Relaxed crystal structures

SnSi3O8 (Immm), relaxed in r2SCAN:
{"group": "Immm", "cell": {"a": 5.636, "b": 6.249, "c": 6.041}, "sites": [["Si", "2a", 0, 0, 0], ["Si", "4f", 0.2553, 0.5, 0], ["Sn", "2b", 0, 0.5, 0.5], ["O", "4g", 0, 0.315, 0], ["O", "4h", 0, 0.1803, 0.5], ["O", "8m", 0.2225, 0, 0.2029]]}
